Relaxed crystal structures

InNbTe3 (P4/nmm), relaxed in r2SCAN+rVV10:
{"group": "P4/nmm", "origin": 2, "cell": {"a": 4.703, "c": 13.136}, "sites": [["In", "2c", 0.25, 0.25, 0.3877], ["Nb", "2a", 0.75, 0.25, 0], ["Te", "2c", 0.25, 0.25, 0.1323], ["Te", "2c", 0.25, 0.25, 0.6107], ["Te", "2c", 0.25, 0.25, 0.8739]]}

InNbTe3 (Pnma), relaxed in r2SCAN+rVV10:
{"group": "Pnma", "cell": {"a": 9.947, "b": 3.828, "c": 15.145}, "sites": [["Nb", "4c", 0.1297, 0.25, 0.0362], ["In", "4c", 0.4701, 0.75, 0.1386], ["Te", "4c", 0.9833, 0.75, 0.1297], ["Te", "4c", 0.3161, 0.75, 0.969], ["Te", "4c", 0.2689, 0.25, 0.2007]]}

InNbTe3 (P-1), relaxed in r2SCAN+rVV10:
{"group": "P-1", "cell": {"a": 7.404, "b": 7.404, "c": 39.362, "alpha": 91.66, "beta": 89.09, "gamma": 120}, "sites": [["Nb", "2i", 0.9999, 0.25, 0], ["Nb", "2i", 0.5, 0.2499, 0], ["Te", "2i", 0.1662, 0.0902, 0.046], ["Te", "2i", 0.6662, 0.0902, 0.046], ["Te", "2i", 0.1662, 0.5902, 0.046], ["Te", "2i", 0.6662, 0.5902, 0.046], ["Nb", "2i", 0.9995, 0.7767, 0.1738], ["Nb", "2i", 0.4977, 0.7765, 0.1738], ["Nb", "2i", -0.0016, 0.2761, 0.1739], ["Nb", "2i", 0.4977, 0.2746, 0.1738], ["Te", "2i", 0.332, 0.4357, 0.1281], ["Te", "2i", 0.8321, 0.4358, 0.1281], ["Te", "2i", 0.3321, 0.9357, 0.1279], ["Te", "2i", 0.8322, 0.936, 0.1281], ["Te", "2i", 0.1644, 0.6162, 0.2204], ["Te", "2i", 0.6644, 0.616, 0.2195], ["Te", "2i", 0.1643, 0.1165, 0.2204], ["Te", "2i", 0.6649, 0.1164, 0.2204], ["Te", "2i", 0.3354, -0.0278, 0.314], ["Te", "2i", 0.669, 0.6401, 0.317], ["Te", "2i", 0.0017, 0.3057, 0.314], ["In", "2i", 0.6682, -0.0167, 0.3507], ["In", "2i", 0.007, 0.6446, 0.3506], ["In", "2i", 0.3297, 0.3059, 0.3505], ["In", "2i", 0.6675, -0.008, 0.4212], ["In", "2i", 0.0048, 0.6552, 0.4212], ["In", "2i", 0.3308, 0.318, 0.421], ["Te", "2i", 0.3339, -0.0058, 0.4574], ["Te", "2i", 0.667, 0.6598, 0.4556], ["Te", "2i", 0.0011, 0.3272, 0.4573]]}

InNbTe3 (P-1), relaxed in r2SCAN+rVV10:
{"group": "P-1", "cell": {"a": 7.302, "b": 6.438, "c": 13.71, "alpha": 84.67, "beta": 91.02, "gamma": 90.22}, "sites": [["Nb", "1a", 0, 0, 0], ["Nb", "1d", 0.5, 0, 0], ["Nb", "2i", 0.2601, 0.5003, -0.0003], ["Te", "2i", 0.2542, 0.1415, 0.1336], ["Te", "2i", 0.7551, 0.1416, 0.1344], ["Te", "2i", 0.005, 0.6408, 0.1296], ["Te", "2i", 0.5047, 0.6449, 0.1368], ["Te", "2i", 0.9788, 0.7933, 0.3965], ["Te", "2i", 0.489, 0.2679, 0.3827], ["In", "2i", 0.0257, 0.3275, 0.3399], ["In", "2i", 0.2706, -0.0222, 0.4953]]}

InNbTe3 (P3), relaxed in r2SCAN+rVV10:
{"group": "P3", "cell": {"a": 7.486, "c": 38.81}, "sites": [["Nb", "1a", 0, 0, 0], ["Nb", "3d", 0.5303, 0.473, 0.0031], ["Te", "1b", "1/3", "2/3", 0.9655], ["Te", "3d", 0.8299, 0.1631, 0.9532], ["Te", "1c", "2/3", "1/3", 0.0586], ["Te", "3d", 0.1679, 0.8307, 0.045], ["In", "1a", 0, 0, 0.1027], ["In", "1b", "1/3", "2/3", 0.1085], ["Te", "1c", "2/3", "1/3", 0.1811], ["Te", "3d", 0.1652, 0.8348, 0.168], ["Nb", "1a", 0, 0, 0.2163], ["Nb", "3d", 0.4672, 0.5328, 0.218], ["Te", "1b", "1/3", "2/3", 0.274], ["Te", "3d", 0.8302, 0.1698, 0.2594], ["In", "1a", 0, 0, 0.3155], ["In", "1c", "2/3", "1/3", 0.3231], ["Te", "1b", "1/3", "2/3", 0.3918], ["Te", "3d", 0.8369, 0.1644, 0.3828], ["Nb", "1a", 0, 0, 0.4322], ["Nb", "3d", 0.5244, 0.4743, 0.4314], ["Te", "1c", "2/3", "1/3", 0.4856], ["Te", "3d", 0.1716, 0.8315, 0.4749], ["Te", "3d", 0.6713, 0.0004, 0.5715], ["In", "3d", 0.3408, -0.0001, 0.6064], ["Te", "3d", 0.3099, -0.0004, 0.6763], ["In", "1b", "1/3", "2/3", 0.7147], ["In", "1c", "2/3", "1/3", 0.7143], ["Te", "3d", 0.6904, 0.0006, 0.7528], ["In", "3d", 0.6601, 0.0009, 0.8226], ["Te", "3d", 0.3288, -0.0016, 0.8576]]}

InNbTe3 (P3), relaxed in r2SCAN+rVV10:
{"group": "P3", "cell": {"a": 7.425, "c": 39.301}, "sites": [["Nb", "1a", 0, 0, 0], ["Nb", "3d", 0.4984, 0.4988, -0.0001], ["Te", "1b", "1/3", "2/3", 0.953], ["Te", "3d", 0.8359, 0.1693, 0.9535], ["Te", "1b", "1/3", "2/3", 0.0459], ["Te", "3d", 0.8343, 0.1678, 0.0459], ["Nb", "1a", 0, 0, 0.1758], ["Nb", "3d", 0.4999, 0.5002, 0.1757], ["Te", "1c", "2/3", "1/3", 0.1296], ["Te", "3d", 0.1666, 0.8334, 0.1296], ["Te", "1c", "2/3", "1/3", 0.2219], ["Te", "3d", 0.1669, 0.8331, 0.222], ["Nb", "1a", 0, 0, 0.3511], ["Nb", "3d", 0.5085, 0.4915, 0.3509], ["Te", "1b", "1/3", "2/3", 0.307], ["Te", "3d", 0.834, 0.166, 0.3044], ["Te", "1b", "1/3", "2/3", 0.3947], ["Te", "3d", 0.8339, 0.1662, 0.3984], ["Te", "1a", 0, 0, 0.4901], ["Te", "1b", "1/3", "2/3", 0.4922], ["Te", "1c", "2/3", "1/3", 0.49], ["In", "3d", 0.3334, 0.0037, 0.5261], ["In", "3d", 0.3335, 0.0026, 0.5968], ["Te", "1a", 0, 0, 0.6326], ["Te", "1b", "1/3", "2/3", 0.6315], ["Te", "1c", "2/3", "1/3", 0.6326], ["Te", "3d", 0.6686, 0.0018, 0.7172], ["In", "1a", 0, 0, 0.7531], ["In", "1b", "1/3", "2/3", 0.7519], ["In", "1c", "2/3", "1/3", 0.753], ["In", "1a", 0, 0, 0.8239], ["In", "1b", "1/3", "2/3", 0.8223], ["In", "1c", "2/3", "1/3", 0.8238], ["Te", "3d", 0.6628, -0.0037, 0.8587]]}

InNbTe3 (Amm2), relaxed in r2SCAN+rVV10:
{"group": "Amm2", "cell": {"a": 36.111, "b": 18.525, "c": 6.339}, "sites": [["Nb", "2a", 0, 0, 0], ["Nb", "4d", 0, 0.2, 0.0009], ["Nb", "4d", 0, 0.4, 0.0003], ["Te", "4c", 0.0506, 0, 0.3345], ["Te", "8f", 0.0506, 0.2001, 0.3356], ["Te", "8f", 0.0506, 0.4, 0.3349], ["Te", "4c", 0.1407, 0, 0.6662], ["Te", "8f", 0.1417, 0.2007, 0.6759], ["Te", "8f", 0.1407, 0.3984, 0.67], ["Nb", "4c", 0.1897, 0, 0.0058], ["Nb", "8f", 0.1923, 0.2007, 0.008], ["Nb", "8f", 0.191, 0.3984, 0.0029], ["Te", "4c", 0.2398, 0, 0.6685], ["Te", "8f", 0.2428, 0.1982, 0.6751], ["Te", "8f", 0.2415, 0.4024, 0.6691], ["In", "4c", 0.3249, 0, 0.2692], ["In", "8f", 0.3288, 0.3329, 0.2662], ["Te", "4c", 0.3346, 0, 0.7754], ["Te", "8f", 0.3346, 0.3309, 0.7756], ["In", "4c", 0.4151, 0, 0.7955], ["In", "8f", 0.4151, 0.3337, 0.7822], ["Te", "4c", 0.4157, 0, 0.2868], ["Te", "8f", 0.4168, 0.3337, 0.2841], ["In", "2b", 0.5, 0, 0.2872], ["In", "4e", 0.5, 0.3332, 0.281], ["Te", "2b", 0.5, 0, 0.7855], ["Te", "4e", 0.5, 0.3337, 0.7831]]}

InNbTe3 (Pc), relaxed in r2SCAN+rVV10:
{"group": "Pc", "cell": {"a": 8.29, "b": 11.332, "c": 13.173, "beta": 106.47}, "sites": [["In", "2a", 0, 0.1005, 0], ["In", "2a", 0.0979, 0.3776, 0.8608], ["In", "2a", 0.1944, 0.2569, 0.5227], ["In", "2a", 0.5994, 0.254, 0.7165], ["Nb", "2a", 0.3927, 0.3381, 0.1994], ["Nb", "2a", 0.5093, 0.1605, 0.0766], ["Nb", "2a", 0.6265, 0.1504, 0.3502], ["Nb", "2a", 0.7526, 0.3437, 0.1939], ["Te", "2a", 0.0193, 0.3439, 0.0627], ["Te", "2a", 0.1297, 0.3693, 0.3314], ["Te", "2a", 0.2183, 0.1385, 0.8807], ["Te", "2a", 0.3188, 0.1037, 0.2144], ["Te", "2a", 0.3234, 0.4032, 0.7019], ["Te", "2a", 0.4777, 0.1086, 0.5323], ["Te", "2a", 0.4913, 0.3906, 0.0194], ["Te", "2a", 0.6507, 0.1075, 0.8944], ["Te", "2a", 0.6628, 0.3865, 0.3767], ["Te", "2a", 0.8203, 0.1047, 0.2191], ["Te", "2a", 0.8298, 0.4066, 0.6745], ["Te", "2a", 0.9187, 0.1331, 0.543]]}
